Relaxed structures: V3RuRh4

In V3RuRh4, one V atom in 12 (site 1 of 3) was replaced by Ti or Mn. All runs used one cell of 32 atoms, in which the atoms and the lattice relaxed.

V3RuRh4 (Amm2), relaxed in HSE06 (doubtful: the cells may be in different spin or electronic states, so their differences needn't come from the stated change):
{"group": "Amm2", "cell": {"a": 4.281, "b": 5.313, "c": 9.315}, "sites": [["Rh", "4d", 0, 0.2486, 0.7381], ["Rh", "4e", 0.5, 0.2497, 0.919], ["Ru", "2b", 0.5, 0, 0.1631], ["V", "2a", 0, 0, 0.0044], ["V", "2a", 0, 0, 0.4823], ["V", "2b", 0.5, 0, 0.6789]]}

V3RuRh4 (Amm2), relaxed in HISS (doubtful: the cells may be in different spin or electronic states, so their differences needn't come from the stated change):
{"group": "Amm2", "cell": {"a": 4.275, "b": 5.275, "c": 9.308}, "sites": [["Rh", "4d", 0, 0.2485, 0.7385], ["Rh", "4e", 0.5, 0.2495, 0.9181], ["Ru", "2b", 0.5, 0, 0.1623], ["V", "2a", 0, 0, 0.005], ["V", "2a", 0, 0, 0.4803], ["V", "2b", 0.5, 0, 0.6821]]}

Ti substituting for V (site 1 of 3) in V3RuRh4 (Amm2), 1 in 12, spin-polarized, relaxed in r2SCAN (doubtful: the cells may be in different spin or electronic states, so their differences needn't come from the stated change):
{"group": "Cmm2", "cell": {"a": 8.579, "b": 10.85, "c": 9.34}, "sites": [["Rh", "4e", 0, 0.1255, 0.2409], ["Rh", "4e", 0, 0.1259, 0.7393], ["Rh", "4e", 0, 0.3747, 0.2417], ["Rh", "4e", 0, 0.3753, 0.7385], ["Rh", "8f", 0.2475, 0.3745, 0.919], ["Rh", "8f", 0.2499, 0.1252, 0.4196], ["Ru", "4c", 0.25, 0.25, 0.6638], ["Ru", "4d", 0.2476, 0.5, 0.1655], ["Ti", "2a", 0, 0, 0.9946], ["V", "2a", 0, 0, 0.4912], ["V", "2b", 0, 0.5, 0.0009], ["V", "2b", 0, 0.5, 0.4916], ["V", "4c", 0.25, 0.25, 0.1697], ["V", "4d", 0.2492, 0, 0.6699], ["V", "4e", 0, 0.2498, 0.4986], ["V", "4e", 0, 0.2539, 0.9914]]}

Ti substituting for V (site 1 of 3) in V3RuRh4 (Amm2), 1 in 12, spin-polarized, relaxed in PBEsol:
{"group": "Cmm2", "cell": {"a": 8.542, "b": 10.727, "c": 9.28}, "sites": [["Rh", "4e", 0, 0.1257, 0.2402], ["Rh", "4e", 0, 0.1258, 0.7385], ["Rh", "4e", 0, 0.3746, 0.2416], ["Rh", "4e", 0, 0.3756, 0.7373], ["Rh", "8f", 0.2472, 0.3743, 0.9191], ["Rh", "8f", 0.2498, 0.1249, 0.4199], ["Ru", "4c", 0.25, 0.25, 0.6634], ["Ru", "4d", 0.2478, 0.5, 0.1652], ["Ti", "2a", 0, 0, 0.9931], ["V", "2a", 0, 0, 0.4918], ["V", "2b", 0, 0.5, 0.0023], ["V", "2b", 0, 0.5, 0.4915], ["V", "4c", 0.25, 0.25, 0.1707], ["V", "4d", 0.249, 0, 0.6708], ["V", "4e", 0, 0.2495, 0.499], ["V", "4e", 0, 0.2582, 0.9918]]}

Ti substituting for V (site 1 of 3) in V3RuRh4 (Amm2), 1 in 12, spin-polarized, relaxed in HSE06 (doubtful):
{"group": "Cmm2", "cell": {"a": 8.587, "b": 10.885, "c": 9.341}, "sites": [["Rh", "4e", 0, 0.1253, 0.2415], ["Rh", "4e", 0, 0.1257, 0.7413], ["Rh", "4e", 0, 0.3748, 0.2431], ["Rh", "4e", 0, 0.375, 0.7408], ["Rh", "8f", 0.2488, 0.3746, 0.9197], ["Rh", "8f", 0.25, 0.1246, 0.4196], ["Ru", "4c", 0.25, 0.25, 0.6656], ["Ru", "4d", 0.2478, 0.5, 0.1668], ["Ti", "2a", 0, 0, 0.9945], ["V", "2a", 0, 0, 0.4898], ["V", "2b", 0, 0.5, 0.4906], ["V", "2b", 0, 0.5, 0.998], ["V", "4c", 0.25, 0.25, 0.167], ["V", "4d", 0.2492, 0, 0.6674], ["V", "4e", 0, 0.2501, 0.4965], ["V", "4e", 0, 0.2516, 0.9907]]}

Ti substituting for V (site 1 of 3) in V3RuRh4 (Amm2), 1 in 12, spin-polarized, relaxed in HISS (doubtful):
{"group": "Cmm2", "cell": {"a": 8.719, "b": 11.151, "c": 9.259}, "sites": [["Rh", "4e", 0, 0.124, 0.2369], ["Rh", "4e", 0, 0.1249, 0.739], ["Rh", "4e", 0, 0.373, 0.2432], ["Rh", "4e", 0, 0.375, 0.741], ["Rh", "8f", 0.2477, 0.1262, 0.9233], ["Rh", "8f", 0.2494, 0.1228, 0.4228], ["Ru", "4c", 0.25, 0.25, 0.668], ["Ru", "4d", 0.2429, 0.5, 0.1691], ["Ti", "2a", 0, 0, 0.9779], ["V", "2a", 0, 0, 0.4851], ["V", "2b", 0, 0.5, 0.4901], ["V", "2b", 0, 0.5, 0.9893], ["V", "4c", 0.25, 0.25, 0.1748], ["V", "4d", 0.2496, 0.5, 0.6758], ["V", "4e", 0, 0.2488, 0.987], ["V", "4e", 0, 0.2499, 0.4876]]}

Mn substituting for V (site 1 of 3) in V3RuRh4 (Amm2), 1 in 12, spin-polarized, relaxed in r2SCAN (doubtful: the cells may be in different spin or electronic states, so their differences needn't come from the stated change):
{"group": "Cmm2", "cell": {"a": 8.561, "b": 10.807, "c": 9.34}, "sites": [["Mn", "2a", 0, 0, 0.9937], ["Rh", "4e", 0, 0.1246, 0.2393], ["Rh", "4e", 0, 0.1254, 0.7398], ["Rh", "4e", 0, 0.375, 0.242], ["Rh", "4e", 0, 0.375, 0.7404], ["Rh", "8f", 0.2474, 0.3755, 0.9193], ["Rh", "8f", 0.2491, 0.1253, 0.4191], ["Ru", "4c", 0.25, 0.25, 0.6628], ["Ru", "4d", 0.2467, 0.5, 0.1634], ["V", "2a", 0, 0, 0.4925], ["V", "2b", 0, 0.5, 0.0029], ["V", "2b", 0, 0.5, 0.4925], ["V", "4c", 0.25, 0.25, 0.1708], ["V", "4d", 0.2488, 0.5, 0.6692], ["V", "4e", 0, 0.2491, 0.4992], ["V", "4e", 0, 0.2546, 0.9913]]}

Mn substituting for V (site 1 of 3) in V3RuRh4 (Amm2), 1 in 12, spin-polarized, relaxed in PBEsol:
{"group": "Cmm2", "cell": {"a": 8.524, "b": 10.678, "c": 9.249}, "sites": [["Mn", "2a", 0, 0, 0.9992], ["Rh", "4e", 0, 0.1241, 0.7405], ["Rh", "4e", 0, 0.1242, 0.2382], ["Rh", "4e", 0, 0.3747, 0.2395], ["Rh", "4e", 0, 0.3748, 0.7417], ["Rh", "8f", 0.2492, 0.1244, 0.92], ["Rh", "8f", 0.2497, 0.1249, 0.4187], ["Ru", "4c", 0.25, 0.25, 0.6636], ["Ru", "4d", 0.2497, 0.5, 0.1624], ["V", "2a", 0, 0, 0.4919], ["V", "2b", 0, 0.5, 0.4923], ["V", "2b", 0, 0.5, 0.9991], ["V", "4c", 0.25, 0.25, 0.1699], ["V", "4d", 0.2483, 0.5, 0.6693], ["V", "4e", 0, 0.245, 0.9919], ["V", "4e", 0, 0.2503, 0.5002]]}

Mn substituting for V (site 1 of 3) in V3RuRh4 (Amm2), 1 in 12, spin-polarized, relaxed in HSE06 (doubtful):
{"group": "Cmm2", "cell": {"a": 8.604, "b": 10.918, "c": 9.324}, "sites": [["Mn", "2a", 0, 0, 0.9924], ["Rh", "4e", 0, 0.126, 0.2423], ["Rh", "4e", 0, 0.1263, 0.7403], ["Rh", "4e", 0, 0.3745, 0.7417], ["Rh", "4e", 0, 0.3758, 0.2432], ["Rh", "8f", 0.2474, 0.3741, 0.9208], ["Rh", "8f", 0.2499, 0.3756, 0.4203], ["Ru", "4c", 0.25, 0.25, 0.6653], ["Ru", "4d", 0.2465, 0.5, 0.1673], ["V", "2a", 0, 0, 0.4878], ["V", "2b", 0, 0.5, 0.4911], ["V", "2b", 0, 0.5, 0.9997], ["V", "4c", 0.25, 0.25, 0.1681], ["V", "4d", 0.2497, 0.5, 0.6674], ["V", "4e", 0, 0.2488, 0.4956], ["V", "4e", 0, 0.2533, 0.987]]}
